Relaxed structures: P-3m1 TiSe2(0001) on P63/mmc Pm(0001)

13 cells of TiSe2(0001) on 12 of Pm(0001), with [7-5-20] along [1-100]; the film is strained by −0.8% and −0.8% in the plane and +1.2% along its normal. The learned potential PET-MAD placed the film on the substrate, for up to three pairs of terminations. DFT then relaxed up to 6 Å on each side of the interface, with the rest of the substrate held and the rest of the film rigid, and the same atoms of each slab alone.

The interface (48 Pm, 52 Se and 26 Ti atoms), relaxed in r2SCAN+rVV10:
126
Lattice="0 12.6803 0 -10.9814 -6.3401 0 0 0 33.6" pbc="T T F"
Pm -10.966 -4.234 6.691
Pm -9.136 -1.064 6.691
Pm -5.476 -1.063 6.691
Pm -10.966 2.107 6.691
Pm -7.306 2.107 6.691
Pm -3.645 2.107 6.691
Pm -9.136 5.277 6.691
Pm -5.476 5.277 6.691
Pm -1.815 5.277 6.691
Pm -7.306 8.447 6.691
Pm -3.645 8.447 6.691
Pm -1.815 11.617 6.691
Pm -9.132 -3.179 9.549
Pm -10.962 -0.009 9.549
Pm -7.302 -0.009 9.549
Pm -3.641 -0.009 9.549
Pm -9.132 3.161 9.549
Pm -5.472 3.161 9.549
Pm -1.811 3.161 9.549
Pm -10.962 6.331 9.549
Pm -7.302 6.331 9.549
Pm -3.641 6.331 9.549
Pm -5.472 9.501 9.549
Pm -1.811 9.501 9.549
Pm -10.888 -4.275 12.411
Pm -5.453 -1.023 12.424
Pm -9.052 5.148 12.45
Pm -0.114 8.346 12.386
Pm -9.126 -1.074 12.494
Pm -7.306 2.122 12.497
Pm -3.559 2.192 12.499
Pm -5.466 5.245 12.47
Pm -1.827 5.316 12.469
Pm -7.312 8.379 12.518
Pm -3.841 8.41 12.471
Pm -1.762 11.571 13.093
Pm -8.471 -3.078 15.474
Pm -4.931 -2.155 15.511
Pm -7.588 0.34 15.483
Pm -4.291 1.225 15.512
Pm -0.98 2.206 15.518
Pm -10.168 2.922 15.476
Pm -6.809 3.819 15.48
Pm -3.435 4.668 15.488
Pm -0.037 5.715 15.471
Pm -9.36 6.295 15.502
Pm -5.866 7.175 15.47
Pm -2.454 8.13 15.478
Se -10.444 -2.603 17.632
Se -7.031 -1.615 17.633
Se -9.598 0.844 17.623
Se -3.63 -0.647 17.691
Se -0.326 0.309 17.686
Se -6.219 1.818 17.669
Se -2.851 2.768 17.695
Se -8.748 4.268 17.681
Se -5.364 5.224 17.695
Se -1.985 6.179 17.662
Se -7.886 7.664 17.663
Se -4.494 8.615 17.691
Se -1.149 9.644 17.671
Ti -8.474 -3.052 19.282
Ti -5.068 -2.076 19.297
Ti -10.973 -0.654 19.277
Ti -7.656 0.333 19.282
Ti -4.253 1.252 19.309
Ti -0.827 2.264 19.293
Ti -10.183 2.771 19.284
Ti -6.792 3.769 19.332
Ti -3.366 4.725 19.338
Ti -9.345 6.248 19.299
Ti -5.928 7.193 19.336
Ti -2.469 8.148 19.301
Ti -1.685 11.547 19.342
Se -9.864 -4.516 20.817
Se -6.502 -3.547 20.795
Se -9.025 -1.122 20.802
Se -5.674 -0.158 20.802
Se -2.27 0.833 20.804
Se -8.186 2.282 20.786
Se -4.807 3.253 20.788
Se -1.404 4.236 20.797
Se -10.693 4.724 20.807
Se -7.346 5.719 20.8
Se -3.942 6.683 20.792
Se -0.554 7.639 20.808
Se -3.116 10.076 20.801
Se -10.435 -2.59 23.828
Se -7.056 -1.614 23.828
Se -3.677 -0.639 23.828
Se -0.299 0.336 23.828
Se -9.591 0.824 23.828
Se -6.212 1.799 23.828
Se -2.833 2.775 23.828
Se -8.746 4.238 23.828
Se -5.367 5.213 23.828
Se -1.988 6.189 23.828
Se -7.901 7.652 23.828
Se -4.522 8.627 23.828
Se -1.143 9.603 23.828
Ti -8.451 -3.079 25.359
Ti -5.072 -2.104 25.359
Ti -7.606 0.335 25.359
Ti -4.227 1.31 25.359
Ti -0.848 2.286 25.359
Ti -10.14 2.773 25.359
Ti -6.762 3.749 25.359
Ti -3.383 4.724 25.359
Ti -0.004 5.7 25.359
Ti -9.296 6.187 25.359
Ti -5.917 7.163 25.359
Ti -2.538 8.138 25.359
Ti -1.693 11.552 25.359
Se -9.87 -4.543 26.889
Se -6.491 -3.567 26.889
Se -9.025 -1.129 26.889
Se -5.646 -0.153 26.889
Se -2.267 0.822 26.889
Se -8.18 2.285 26.889
Se -4.801 3.261 26.889
Se -1.422 4.236 26.889
Se -10.714 4.724 26.889
Se -7.336 5.699 26.889
Se -3.957 6.675 26.889
Se -0.578 7.65 26.889
Se -3.112 10.089 26.889

The strained slab of P-3m1 TiSe2(0001) alone (52 Se and 26 Ti atoms), relaxed in r2SCAN+rVV10:
78
Lattice="0 12.6803 0 -10.9814 -6.3401 0 0 0 22.4" pbc="T T F"
Se -9.754 -2.876 6.54
Se -6.375 -1.901 6.54
Se -2.996 -0.925 6.54
Se -8.909 0.538 6.541
Se -5.53 1.513 6.54
Se -2.151 2.489 6.54
Se -8.064 3.952 6.54
Se -4.685 4.927 6.54
Se -1.306 5.903 6.541
Se -10.598 6.39 6.54
Se -7.219 7.366 6.54
Se -3.841 8.341 6.54
Se -0.462 9.316 6.54
Ti -7.79 -3.355 8.076
Ti -4.411 -2.38 8.075
Ti -10.323 -0.916 8.076
Ti -6.944 0.059 8.076
Ti -3.566 1.034 8.075
Ti -0.187 2.01 8.076
Ti -9.479 2.498 8.076
Ti -6.1 3.473 8.076
Ti -2.721 4.449 8.076
Ti -8.634 5.912 8.075
Ti -5.255 6.887 8.076
Ti -1.876 7.863 8.076
Ti -1.032 11.276 8.076
Se -9.188 -4.824 9.604
Se -8.343 -1.41 9.605
Se -4.964 -0.434 9.605
Se -1.585 0.541 9.605
Se -10.877 1.029 9.605
Se -7.498 2.004 9.605
Se -4.119 2.979 9.604
Se -0.74 3.955 9.605
Se -10.032 4.443 9.604
Se -6.654 5.418 9.605
Se -3.274 6.393 9.605
Se -5.809 8.832 9.604
Se -2.43 9.807 9.604
Se -9.754 -2.871 12.671
Se -6.375 -1.895 12.671
Se -2.996 -0.92 12.671
Se -8.909 0.543 12.671
Se -5.53 1.518 12.671
Se -2.151 2.494 12.671
Se -8.064 3.957 12.671
Se -4.685 4.932 12.671
Se -1.306 5.908 12.671
Se -10.598 6.395 12.671
Se -7.22 7.371 12.671
Se -3.841 8.346 12.671
Se -0.462 9.322 12.671
Ti -7.77 -3.36 14.202
Ti -4.391 -2.385 14.202
Ti -10.304 -0.922 14.202
Ti -6.925 0.054 14.202
Ti -3.546 1.029 14.202
Ti -0.167 2.005 14.202
Ti -9.459 2.492 14.202
Ti -6.08 3.468 14.202
Ti -2.701 4.443 14.202
Ti -8.614 5.906 14.202
Ti -5.235 6.882 14.202
Ti -1.856 7.857 14.202
Ti -1.012 11.271 14.202
Se -9.188 -4.824 15.732
Se -8.344 -1.41 15.732
Se -4.965 -0.434 15.732
Se -1.586 0.541 15.732
Se -10.878 1.029 15.732
Se -7.499 2.004 15.732
Se -4.12 2.98 15.732
Se -0.741 3.955 15.732
Se -10.033 4.443 15.732
Se -6.654 5.418 15.732
Se -3.275 6.394 15.732
Se -5.809 8.832 15.732
Se -2.43 9.808 15.732
